Relaxed structures from a DFT study of Bi on Al's site in Al2O3 (R-3c)

They can include metastable forms and reference structures, such as a clean host or a free molecule. Learned potentials proposed many of the starting structures, and made any amorphous part.

A periodic cell (Al75BiO114, charge +2), relaxed in HSE06:
190
Lattice="4.7529 10.9763 -4.3267 7.1293 -9.6043 -4.3267 -11.8822 -1.372 -4.3267" pbc="T T T"
O -0.728 -1.486 -11.901
O 1.648 0.115 -11.907
O -0.917 1.372 -11.904
Al -0.004 -0.003 -11.062
Al 0.005 -2.744 -10.573
Al -2.379 1.373 -10.572
Al 2.376 1.372 -10.578
O -1.637 -5.364 -9.729
O -3.825 -4.12 -9.738
O 0.924 -4.114 -9.73
O -1.647 -2.853 -9.738
O 3.106 -2.855 -9.735
O -4.029 -1.263 -9.74
O 0.727 -1.258 -9.741
O 5.48 -1.261 -9.738
O -1.456 0.001 -9.738
O 3.297 0.002 -9.738
O -4.028 1.259 -9.732
O 0.729 1.26 -9.738
O 5.478 1.259 -9.741
O -1.65 2.853 -9.735
O 3.102 2.855 -9.738
O -3.829 4.108 -9.729
O 0.923 4.115 -9.741
O -1.649 5.372 -9.73
Al -4.759 -5.478 -8.885
Al 0.008 -5.475 -8.879
Al -2.377 -1.374 -8.904
Al 2.376 -1.376 -8.917
Al 7.131 -1.371 -8.904
Al -4.746 2.744 -8.888
Al -0.005 2.746 -8.917
Al 4.756 2.747 -8.917
Al -2.37 6.847 -8.879
Al -4.756 -8.222 -8.384
Al -2.377 -4.116 -8.411
Al 2.374 -4.116 -8.411
Al -4.732 0.014 -8.412
Al -0.016 -0.005 -8.428
Al 4.765 -0.01 -8.428
Al 9.505 0 -8.411
Al -2.376 4.118 -8.411
Al 2.379 4.132 -8.428
Al -4.761 8.225 -8.384
O -0.925 -9.606 -7.581
O -3.102 -8.345 -7.581
O -0.731 -6.752 -7.577
O -5.485 -6.746 -7.564
O -3.3 -5.487 -7.574
O 1.453 -5.486 -7.567
O -5.488 -4.229 -7.571
O -0.731 -4.231 -7.569
O 4.017 -4.222 -7.567
O -3.103 -2.635 -7.576
O 1.641 -2.633 -7.574
O 6.401 -2.629 -7.578
O -5.648 -1.385 -7.574
O -0.924 -1.372 -7.574
O 3.829 -1.372 -7.571
O 8.586 -1.369 -7.576
O -3.102 -0.113 -7.578
O 1.645 -0.122 -7.586
O 6.402 -0.114 -7.574
O -5.464 1.493 -7.563
O -0.727 1.486 -7.571
O 4.035 1.487 -7.587
O 8.782 1.483 -7.569
O -3.29 2.748 -7.567
O 6.212 2.738 -7.574
O 1.447 2.752 -7.586
O -5.476 4.003 -7.564
O -0.726 4.012 -7.574
O 4.026 4.003 -7.571
O 8.776 4.003 -7.567
O -7.853 5.595 -7.571
O -3.102 5.6 -7.567
O 1.649 5.602 -7.574
O -5.674 6.856 -7.564
O -0.923 6.864 -7.569
O -3.107 8.125 -7.577
Al 2.376 1.372 -6.888
Al -7.13 -6.864 -6.725
Al -2.378 -6.856 -6.735
Al 2.372 -6.858 -6.725
Al -4.737 -2.765 -6.728
Al -0.016 -2.75 -6.736
Al 4.759 -2.748 -6.737
Al 9.515 -2.72 -6.728
Al -7.067 1.45 -6.669
Al -2.384 1.369 -6.737
Al 7.141 1.363 -6.736
Al -4.75 5.491 -6.725
Al 0.001 5.504 -6.736
Al 4.752 5.496 -6.737
Al -2.373 9.603 -6.735
Al -2.397 -1.386 -6.268
Al 2.365 -1.421 -6.285
Al 7.151 -1.382 -6.268
Al -0.037 2.778 -6.285
Al 4.8 2.759 -6.285
Al 2.374 6.885 -6.268
Al 2.373 -9.599 -6.246
Al -4.757 -5.492 -6.246
Al 0 -5.487 -6.246
Al 4.724 -5.471 -6.243
Al -7.083 -1.393 -6.201
Al -9.512 2.796 -6.201
Al -4.725 2.761 -6.243
Al 7.129 6.827 -6.243
Al -2.377 6.859 -6.246
O 3.18 0.092 -5.461
O 0.864 1.316 -5.461
O 3.082 2.709 -5.461
O 3.1 -8.118 -5.403
O 0.918 -6.858 -5.408
O 5.656 -6.857 -5.399
O -1.649 -5.6 -5.411
O 3.095 -5.598 -5.402
O 7.844 -5.596 -5.392
O -8.773 -4.021 -5.399
O -4.025 -4.008 -5.411
O 0.726 -4.002 -5.405
O 5.474 -4.008 -5.403
O -6.204 -2.761 -5.402
O -1.457 -2.74 -5.413
O 3.297 -2.743 -5.402
O -8.777 -1.472 -5.446
O -4.033 -1.488 -5.411
O 0.727 -1.482 -5.409
O 5.509 -1.517 -5.422
O -6.393 0.121 -5.392
O -1.693 0.104 -5.422
O -8.596 1.368 -5.446
O -3.833 1.38 -5.403
O 5.672 1.372 -5.409
O -6.391 2.646 -5.399
O -1.648 2.632 -5.402
O -4.02 4.235 -5.402
O 0.728 4.227 -5.409
O 5.479 4.227 -5.402
O -1.453 5.488 -5.405
O 3.312 5.53 -5.422
O 0.731 6.748 -5.413
O 5.487 6.745 -5.403
O 3.103 8.353 -5.411
O 0.917 9.606 -5.411
Al 4.737 -8.231 -4.552
Al -2.379 -4.114 -4.577
Al 2.372 -4.122 -4.562
Al -0.126 -0.081 -4.589
Al 4.885 -0.068 -4.589
Al -9.506 0 -4.556
Al -4.742 0 -4.559
Al -2.38 4.123 -4.562
Al 2.368 4.265 -4.589
Al 4.747 8.223 -4.559
Al 2.377 -6.862 -4.085
Al 0.001 -2.77 -4.086
Al 4.748 -2.768 -4.086
Al -4.754 -2.744 -4.084
Al -7.12 1.37 -4.057
Al -2.396 1.388 -4.085
Al -0.024 5.5 -4.086
Al 4.775 5.496 -4.085
Bi 2.376 1.372 -4.013
O -0.924 -4.117 -3.251
O 4.026 -1.235 -3.259
O -0.708 1.247 -3.259
O 3.809 4.105 -3.259
O 1.647 -5.385 -3.24
O 3.827 -4.12 -3.237
O -3.108 -2.856 -3.249
O 1.648 -2.875 -3.236
O -5.479 -1.259 -3.247
O -0.753 -1.277 -3.247
O 1.388 -0.161 -3.214
O -3.296 0.007 -3.244
O -5.477 1.263 -3.237
O 4.197 1.283 -3.214
O -3.106 2.861 -3.237
O 1.542 2.994 -3.214
O -0.938 4.126 -3.236
O 1.646 5.406 -3.247
Al -2.403 -1.375 -2.401
Al 2.411 -1.466 -2.343
Al -0.1 2.76 -2.343
Al -0.043 -0.03 -1.874
O 0.924 -1.385 -1.066
O -1.666 -0.107 -1.076
O 0.736 1.477 -1.119

A periodic cell (Al75BiO114, charge +1, net moment 1 μB), relaxed in HSE06:
190
Lattice="4.7529 10.9763 -4.3267 7.1293 -9.6043 -4.3267 -11.8822 -1.372 -4.3267" pbc="T T T"
O -0.73 -1.486 -11.894
O 1.648 0.116 -11.911
O -0.913 1.374 -11.909
Al -0.002 -0.001 -11.059
Al 0.01 -2.742 -10.569
Al -2.375 1.373 -10.572
Al 2.376 1.372 -10.577
O -1.64 -5.363 -9.728
O -3.826 -4.111 -9.73
O 0.924 -4.116 -9.727
O -1.641 -2.852 -9.736
O 3.104 -2.853 -9.736
O -4.015 -1.26 -9.744
O 0.732 -1.257 -9.739
O 5.477 -1.257 -9.739
O -1.451 0.002 -9.739
O 3.297 0.002 -9.742
O -4.018 1.261 -9.731
O 0.729 1.26 -9.742
O 5.475 1.262 -9.739
O -1.647 2.855 -9.736
O 3.102 2.855 -9.742
O -3.828 4.107 -9.727
O 0.922 4.111 -9.739
O -1.651 5.374 -9.727
Al -4.762 -5.47 -8.878
Al 0.007 -5.48 -8.88
Al -2.369 -1.372 -8.9
Al 2.379 -1.371 -8.904
Al 7.125 -1.365 -8.9
Al -4.744 2.74 -8.886
Al -0.002 2.741 -8.904
Al 4.751 2.747 -8.904
Al -2.374 6.85 -8.88
Al -4.754 -8.215 -8.389
Al -2.374 -4.119 -8.41
Al 2.372 -4.113 -8.409
Al -4.729 0.003 -8.411
Al -0.002 -0.002 -8.418
Al 4.755 -0.001 -8.418
Al 9.506 0.004 -8.41
Al -2.372 4.118 -8.409
Al 2.375 4.119 -8.418
Al -4.768 8.223 -8.389
O -0.925 -9.607 -7.584
O -3.1 -8.346 -7.584
O -0.731 -6.757 -7.582
O -5.488 -6.747 -7.556
O -3.299 -5.485 -7.567
O 1.454 -5.488 -7.567
O -5.488 -4.235 -7.567
O -0.726 -4.234 -7.57
O 4.01 -4.218 -7.563
O -3.089 -2.64 -7.572
O 1.644 -2.633 -7.573
O 6.4 -2.623 -7.575
O -5.606 -1.419 -7.585
O -0.919 -1.372 -7.575
O 3.833 -1.378 -7.582
O 8.583 -1.355 -7.572
O -3.096 -0.115 -7.575
O 1.652 -0.117 -7.582
O 6.4 -0.109 -7.575
O -5.438 1.499 -7.559
O -0.735 1.486 -7.582
O 4.028 1.49 -7.582
O 8.783 1.489 -7.57
O 1.448 2.744 -7.582
O 6.211 2.741 -7.573
O -3.282 2.752 -7.563
O -5.475 4.004 -7.562
O -0.727 4.009 -7.573
O 4.03 4.009 -7.582
O 8.779 4.004 -7.567
O -7.848 5.597 -7.567
O -3.104 5.601 -7.567
O 1.647 5.598 -7.575
O -5.673 6.854 -7.556
O -0.928 6.862 -7.57
O -3.111 8.128 -7.582
O -7.538 -0.102 -7.544
Al 2.376 1.372 -6.782
Al -7.131 -6.864 -6.722
Al -2.377 -6.858 -6.732
Al 2.373 -6.857 -6.722
Al -4.725 -2.773 -6.729
Al -0.008 -2.751 -6.734
Al 4.756 -2.742 -6.735
Al 9.516 -2.705 -6.729
Al -7.05 1.442 -6.679
Al -2.377 1.368 -6.735
Al 7.139 1.369 -6.734
Al -4.75 5.49 -6.722
Al -0.003 5.498 -6.734
Al 4.749 5.49 -6.735
Al -2.375 9.603 -6.732
Al -2.389 -1.386 -6.262
Al 2.373 -1.398 -6.272
Al 7.148 -1.375 -6.262
Al -0.021 2.76 -6.272
Al 4.777 2.754 -6.272
Al 2.369 6.878 -6.262
Al 2.369 -9.596 -6.242
Al -4.757 -5.498 -6.242
Al 0 -5.49 -6.245
Al 4.721 -5.465 -6.243
Al -7.065 -1.384 -6.219
Al -9.528 2.807 -6.219
Al -4.717 2.76 -6.243
Al 7.124 6.822 -6.243
Al -2.379 6.862 -6.245
O -8.78 -1.467 -5.465
O 3.184 0.085 -5.47
O 0.857 1.316 -5.47
O -8.598 1.362 -5.465
O 3.087 2.715 -5.47
O 3.102 -8.117 -5.4
O 0.919 -6.861 -5.409
O 5.656 -6.852 -5.399
O -1.65 -5.604 -5.413
O 3.094 -5.598 -5.4
O 7.837 -5.582 -5.369
O -8.777 -4.023 -5.399
O -4.027 -4.013 -5.41
O 0.724 -4.011 -5.404
O 5.471 -4.003 -5.4
O -6.202 -2.759 -5.401
O -1.461 -2.753 -5.417
O 3.294 -2.744 -5.4
O -4.024 -1.492 -5.403
O 0.718 -1.501 -5.42
O 5.505 -1.511 -5.42
O -6.377 0.12 -5.369
O -1.685 0.104 -5.42
O -3.827 1.38 -5.4
O 5.693 1.372 -5.42
O -6.386 2.644 -5.399
O -1.648 2.636 -5.4
O -4.019 4.236 -5.4
O 0.717 4.245 -5.42
O 5.482 4.225 -5.4
O -1.46 5.495 -5.404
O 3.308 5.524 -5.42
O 5.484 6.74 -5.4
O 0.722 6.758 -5.417
O 3.096 8.347 -5.403
O 0.914 9.61 -5.41
Al 4.742 -8.23 -4.554
Al -2.381 -4.122 -4.573
Al 2.368 -4.122 -4.56
Al -0.096 -0.071 -4.595
Al -9.506 0 -4.564
Al -4.733 -0.001 -4.552
Al 4.862 -0.047 -4.595
Al -2.378 4.126 -4.56
Al 2.362 4.234 -4.595
Al 4.741 8.216 -4.552
Al 2.376 -6.865 -4.082
Al -0.01 -2.766 -4.085
Al 4.744 -2.758 -4.085
Al -4.757 -2.745 -4.084
Al -7.114 1.364 -4.063
Al -2.385 1.386 -4.085
Al -0.015 5.508 -4.085
Al 4.769 5.489 -4.085
Bi 2.376 1.372 -3.857
O -0.803 -1.296 -3.259
O 4.023 -1.24 -3.255
O -0.71 1.252 -3.255
O 3.815 4.105 -3.255
O 1.655 5.459 -3.259
O 1.647 -5.394 -3.237
O -0.928 -4.122 -3.249
O 3.828 -4.12 -3.235
O -3.119 -2.865 -3.245
O 1.64 -2.9 -3.232
O -5.478 -1.261 -3.24
O 1.304 -0.281 -3.217
O -3.301 0.01 -3.24
O -5.476 1.265 -3.23
O -3.107 2.861 -3.235
O 1.481 3.128 -3.217
O -0.956 4.146 -3.232
Al 2.397 -1.476 -2.352
Al -2.416 -1.382 -2.402
Al -0.101 2.778 -2.352
Al -0.044 -0.05 -1.892
O -1.665 -0.11 -1.074
O 0.742 1.477 -1.138
O 0.916 -1.398 -1.043

A periodic cell (Al75BiO114), relaxed in HSE06:
190
Lattice="4.7529 10.9763 -4.3267 7.1293 -9.6043 -4.3267 -11.8822 -1.372 -4.3267" pbc="T T T"
O -0.727 -1.463 -11.97
O 1.63 0.103 -11.97
O -0.904 1.36 -11.97
Al 0 0 -11.066
Al 0.021 -2.754 -10.563
Al -2.396 1.359 -10.563
Al 2.374 1.396 -10.563
O -1.637 -2.84 -9.751
O 0.727 -1.256 -9.751
O -1.451 -0.002 -9.751
O 3.278 0.003 -9.751
O 0.724 1.258 -9.751
O -1.642 2.838 -9.751
O -1.641 -5.359 -9.732
O -3.823 -4.079 -9.732
O 0.923 -4.125 -9.717
O 3.105 -2.863 -9.725
O -4.032 -1.258 -9.726
O 5.444 -1.271 -9.732
O -4.034 1.262 -9.717
O 5.462 1.258 -9.732
O 3.11 2.862 -9.717
O -3.821 4.101 -9.732
O 0.926 4.121 -9.725
O -1.622 5.35 -9.732
Al 0.004 -5.484 -8.885
Al -4.755 -5.431 -8.897
Al -2.378 -1.37 -8.896
Al 2.375 -1.375 -8.896
Al 7.08 -1.402 -8.896
Al -4.752 2.739 -8.885
Al 0.002 2.745 -8.896
Al 4.747 2.746 -8.885
Al -2.326 6.833 -8.896
Al -4.711 -8.158 -8.406
Al -2.368 -4.108 -8.411
Al 2.375 -4.115 -8.403
Al -4.751 0.001 -8.403
Al 0 0 -8.418
Al 4.742 0.003 -8.41
Al 9.42 0 -8.406
Al -2.374 4.105 -8.41
Al 2.376 4.114 -8.403
Al -4.711 8.158 -8.406
O -0.909 -9.595 -7.567
O -5.477 -6.733 -7.569
O -0.72 -6.736 -7.563
O -3.29 -5.472 -7.561
O 1.458 -5.483 -7.561
O -5.478 -4.221 -7.576
O -0.724 -4.222 -7.574
O 4.021 -4.225 -7.569
O -3.099 -2.627 -7.577
O 1.645 -2.629 -7.575
O 6.394 -2.634 -7.576
O -5.669 -1.37 -7.57
O -0.92 -1.369 -7.582
O 3.824 -1.371 -7.577
O 8.569 -1.376 -7.569
O -3.099 -0.11 -7.575
O 1.646 -0.112 -7.582
O 6.383 -0.113 -7.561
O -5.478 1.479 -7.561
O -0.726 1.482 -7.582
O 4.018 1.484 -7.574
O -3.294 2.738 -7.574
O 1.454 2.739 -7.575
O 6.193 2.745 -7.563
O -5.474 3.991 -7.563
O -0.725 3.997 -7.577
O 4.02 4.004 -7.56
O 8.764 4.011 -7.567
O -7.856 5.584 -7.567
O -3.094 5.585 -7.561
O 1.648 5.594 -7.569
O -0.917 6.854 -7.576
O -3.093 8.109 -7.569
O -3.078 -8.315 -7.516
O 8.74 1.492 -7.516
O -5.663 6.823 -7.516
Al -7.121 -6.86 -6.725
Al 2.37 -6.854 -6.722
Al -2.362 -6.837 -6.709
Al -4.746 -2.74 -6.733
Al -0.002 -2.739 -6.734
Al 4.746 -2.739 -6.733
Al 9.501 -2.737 -6.726
Al -7.121 1.374 -6.722
Al -2.371 1.371 -6.734
Al 2.372 1.368 -6.734
Al 7.102 1.373 -6.709
Al -4.741 5.464 -6.709
Al -0.001 5.48 -6.733
Al 4.75 5.48 -6.722
Al -2.381 9.597 -6.725
Al -4.74 -5.49 -6.252
Al 4.748 -5.483 -6.252
Al -7.123 -1.371 -6.252
Al -2.371 -1.369 -6.25
Al 7.124 -1.359 -6.252
Al -2.385 6.849 -6.251
Al 2.374 6.853 -6.252
Al 2.355 -9.606 -6.241
Al 0 -5.479 -6.246
Al 2.371 -1.369 -6.25
Al -4.745 2.739 -6.246
Al 0 2.738 -6.25
Al 4.745 2.739 -6.246
Al -9.497 2.763 -6.242
Al 7.141 6.843 -6.242
O 3.041 -8.093 -5.394
O 5.688 -6.866 -5.419
O 0.899 -6.846 -5.397
O -1.648 -5.596 -5.403
O 3.102 -5.597 -5.406
O 7.847 -5.462 -5.436
O -8.655 -4.064 -5.436
O -4.028 -4.005 -5.414
O 0.727 -4.005 -5.41
O 5.473 -3.995 -5.41
O -1.463 -2.761 -5.43
O -6.197 -2.743 -5.41
O 3.295 -2.74 -5.412
O -8.79 -1.493 -5.419
O -4.021 -1.484 -5.412
O 0.719 -1.488 -5.419
O 5.482 -1.486 -5.414
O -6.398 0.112 -5.406
O -1.648 0.121 -5.419
O 3.122 0.114 -5.43
O -8.529 1.413 -5.394
O -3.833 1.372 -5.41
O 0.929 1.367 -5.419
O 5.67 1.371 -5.403
O -6.379 2.644 -5.397
O -1.66 2.647 -5.43
O 3.105 2.633 -5.41
O -4.023 4.225 -5.403
O 0.725 4.224 -5.412
O 5.479 4.202 -5.397
O -1.455 5.491 -5.414
O 3.295 5.485 -5.406
O 0.723 6.738 -5.41
O 5.488 6.68 -5.394
O 3.102 8.359 -5.419
O 0.807 9.527 -5.436
Al -2.383 -4.119 -4.572
Al 2.378 -4.116 -4.569
Al -4.754 -0.002 -4.569
Al 4.758 -0.004 -4.572
Al -2.376 4.123 -4.572
Al 2.375 4.117 -4.569
Al 4.666 -8.173 -4.533
Al -9.412 0.045 -4.533
Al 0 0 -4.548
Al 4.745 8.128 -4.533
Al 2.339 -6.85 -4.081
Al -0.007 -2.757 -4.101
Al 4.757 -2.755 -4.097
Al -4.765 -2.742 -4.097
Al -7.102 1.399 -4.082
Al -2.384 1.384 -4.101
Al 2.391 1.372 -4.101
Al 0.007 5.497 -4.097
Al 4.762 5.451 -4.081
O 3.841 -4.133 -3.258
O -3.128 -2.88 -3.258
O 1.663 -2.885 -3.269
O -5.5 -1.261 -3.257
O -0.815 -1.298 -3.319
O 4.058 -1.268 -3.258
O 1.531 -0.057 -3.32
O -3.331 0.002 -3.269
O -0.717 1.355 -3.319
O 1.667 2.883 -3.269
O -0.931 4.149 -3.258
O 1.658 5.393 -3.258
O 1.644 -5.383 -3.236
O -0.924 -4.121 -3.242
O -5.484 1.267 -3.236
O 4.031 1.261 -3.242
O -3.108 2.86 -3.242
O 3.839 4.116 -3.236
Al -2.466 -1.398 -2.435
Al 2.443 -1.436 -2.435
Al 0.022 2.834 -2.435
Bi -0.001 0 -1.565
O 1.131 -1.743 -1.06
O -2.075 -0.108 -1.059
O 0.943 1.852 -1.06

A periodic cell (Al75BiO114, charge +2), relaxed in DD-r2SCAN (32.2% exact exchange):
190
Lattice="4.7188 10.8976 -4.2966 7.0782 -9.5354 -4.2966 -11.797 -1.3622 -4.2966" pbc="T T T"
O -0.723 -1.475 -11.818
O 1.636 0.113 -11.825
O -0.909 1.361 -11.822
Al -0.003 -0.003 -10.984
Al 0.005 -2.725 -10.5
Al -2.361 1.362 -10.5
Al 2.359 1.362 -10.506
O -1.625 -5.327 -9.662
O -3.798 -4.091 -9.671
O 0.917 -4.085 -9.662
O -1.634 -2.833 -9.67
O 3.085 -2.834 -9.668
O -4 -1.255 -9.672
O 5.441 -1.253 -9.67
O 0.723 -1.25 -9.673
O -1.446 0 -9.67
O 3.272 0.002 -9.67
O -3.998 1.25 -9.665
O 0.724 1.251 -9.67
O 5.439 1.251 -9.673
O -1.638 2.832 -9.668
O 3.081 2.833 -9.67
O -3.802 4.078 -9.661
O 0.916 4.085 -9.673
O -1.637 5.334 -9.662
Al 2.36 -1.367 -8.854
Al -0.005 2.726 -8.854
Al 4.722 2.727 -8.854
Al -4.725 -5.439 -8.823
Al 0.008 -5.436 -8.817
Al -2.36 -1.365 -8.841
Al 7.08 -1.361 -8.841
Al -4.712 2.724 -8.826
Al -2.353 6.797 -8.817
Al -2.36 -4.087 -8.354
Al 2.357 -4.087 -8.354
Al -4.698 0.013 -8.355
Al -0.015 -0.006 -8.37
Al 4.731 -0.011 -8.37
Al 9.437 0 -8.354
Al -2.359 4.088 -8.354
Al 2.362 4.102 -8.37
Al -4.722 -8.164 -8.327
Al -4.726 8.166 -8.327
O -0.917 -9.537 -7.528
O -3.08 -8.285 -7.528
O -5.446 -6.699 -7.511
O -0.726 -6.705 -7.525
O -3.276 -5.448 -7.522
O 1.444 -5.447 -7.514
O -5.449 -4.198 -7.519
O -0.725 -4.2 -7.517
O 3.989 -4.192 -7.515
O -3.081 -2.617 -7.524
O 1.629 -2.615 -7.521
O 6.355 -2.612 -7.525
O -5.607 -1.375 -7.521
O -0.916 -1.362 -7.521
O 3.803 -1.362 -7.518
O 8.525 -1.359 -7.524
O -3.08 -0.112 -7.525
O 1.633 -0.121 -7.533
O 6.356 -0.112 -7.521
O -5.425 1.481 -7.511
O -0.722 1.474 -7.518
O 4.006 1.475 -7.533
O 8.718 1.472 -7.517
O -3.265 2.727 -7.515
O 1.438 2.732 -7.533
O 6.168 2.719 -7.521
O -5.437 3.974 -7.511
O -0.72 3.983 -7.521
O 3.997 3.974 -7.518
O 8.713 3.974 -7.514
O -7.797 5.554 -7.519
O -3.08 5.559 -7.514
O 1.638 5.56 -7.521
O -5.632 6.806 -7.511
O -0.916 6.814 -7.517
O -3.084 8.067 -7.525
Al 2.359 1.362 -6.838
Al -7.078 -6.815 -6.677
Al -2.361 -6.807 -6.688
Al 2.355 -6.809 -6.677
Al -4.703 -2.745 -6.681
Al -0.014 -2.731 -6.689
Al 4.725 -2.729 -6.69
Al 9.447 -2.701 -6.68
Al -2.366 1.358 -6.69
Al 7.09 1.353 -6.689
Al -4.716 5.451 -6.677
Al 0.001 5.464 -6.689
Al 4.719 5.456 -6.69
Al -2.355 9.534 -6.688
Al -7.015 1.437 -6.623
Al 2.357 -9.531 -6.204
Al -4.722 -5.453 -6.204
Al 0.001 -5.448 -6.203
Al 4.69 -5.433 -6.201
Al -7.032 -1.383 -6.16
Al -2.38 -1.376 -6.226
Al 2.349 -1.409 -6.241
Al 7.1 -1.373 -6.226
Al -4.691 2.74 -6.201
Al 4.764 2.739 -6.241
Al -9.443 2.775 -6.16
Al -0.036 2.756 -6.241
Al -2.359 6.809 -6.203
Al 2.357 6.835 -6.226
Al 7.078 6.778 -6.201
O 3.078 -8.061 -5.366
O 0.911 -6.809 -5.371
O 5.615 -6.809 -5.362
O -1.636 -5.559 -5.374
O 3.073 -5.558 -5.365
O 7.788 -5.556 -5.355
O -8.709 -3.992 -5.362
O -3.996 -3.98 -5.374
O 0.722 -3.974 -5.368
O 5.435 -3.981 -5.366
O -6.16 -2.741 -5.365
O -1.446 -2.72 -5.375
O 3.273 -2.723 -5.365
O -8.714 -1.461 -5.409
O -4.003 -1.477 -5.374
O 0.723 -1.47 -5.371
O 5.469 -1.506 -5.385
O -6.346 0.119 -5.355
O -1.68 0.102 -5.385
O 3.155 0.091 -5.418
O 0.861 1.308 -5.418
O -8.535 1.357 -5.409
O -3.806 1.369 -5.366
O 5.63 1.362 -5.371
O -6.345 2.627 -5.362
O -1.635 2.613 -5.365
O 3.061 2.687 -5.418
O -3.991 4.203 -5.365
O 0.724 4.195 -5.371
O 5.44 4.196 -5.365
O -1.443 5.448 -5.368
O 3.288 5.49 -5.385
O 0.726 6.699 -5.375
O 5.448 6.697 -5.366
O 3.082 8.291 -5.374
O 0.91 9.537 -5.374
Al -0.124 -0.08 -4.557
Al 4.85 -0.068 -4.557
Al 2.352 4.234 -4.557
Al 4.703 -8.172 -4.52
Al -2.362 -4.085 -4.544
Al 2.355 -4.092 -4.529
Al -9.438 0 -4.523
Al -4.708 0 -4.527
Al -2.363 4.093 -4.529
Al 4.713 8.163 -4.527
Al 2.36 -6.813 -4.057
Al -4.719 -2.724 -4.057
Al 0.001 -2.75 -4.058
Al 4.714 -2.748 -4.058
Al -2.378 1.378 -4.058
Al -0.023 5.46 -4.058
Al 4.741 5.456 -4.058
Al -7.069 1.36 -4.031
Bi 2.359 1.362 -3.985
O 1.635 -5.347 -3.218
O -0.916 -4.088 -3.229
O 3.801 -4.09 -3.215
O 1.636 -2.854 -3.214
O -3.086 -2.835 -3.227
O -5.44 -1.251 -3.225
O -0.747 -1.268 -3.225
O 3.996 -1.227 -3.237
O 1.383 -0.155 -3.192
O -3.271 0.006 -3.222
O -0.701 1.239 -3.237
O -5.438 1.254 -3.215
O 4.161 1.275 -3.192
O -3.083 2.84 -3.215
O 1.533 2.966 -3.192
O -0.93 4.096 -3.214
O 3.782 4.074 -3.237
O 1.635 5.367 -3.225
Al -2.385 -1.366 -2.384
Al 2.393 -1.455 -2.326
Al -0.097 2.741 -2.326
Al -0.042 -0.03 -1.863
O 0.917 -1.375 -1.059
O -1.653 -0.106 -1.069
O 0.732 1.465 -1.112
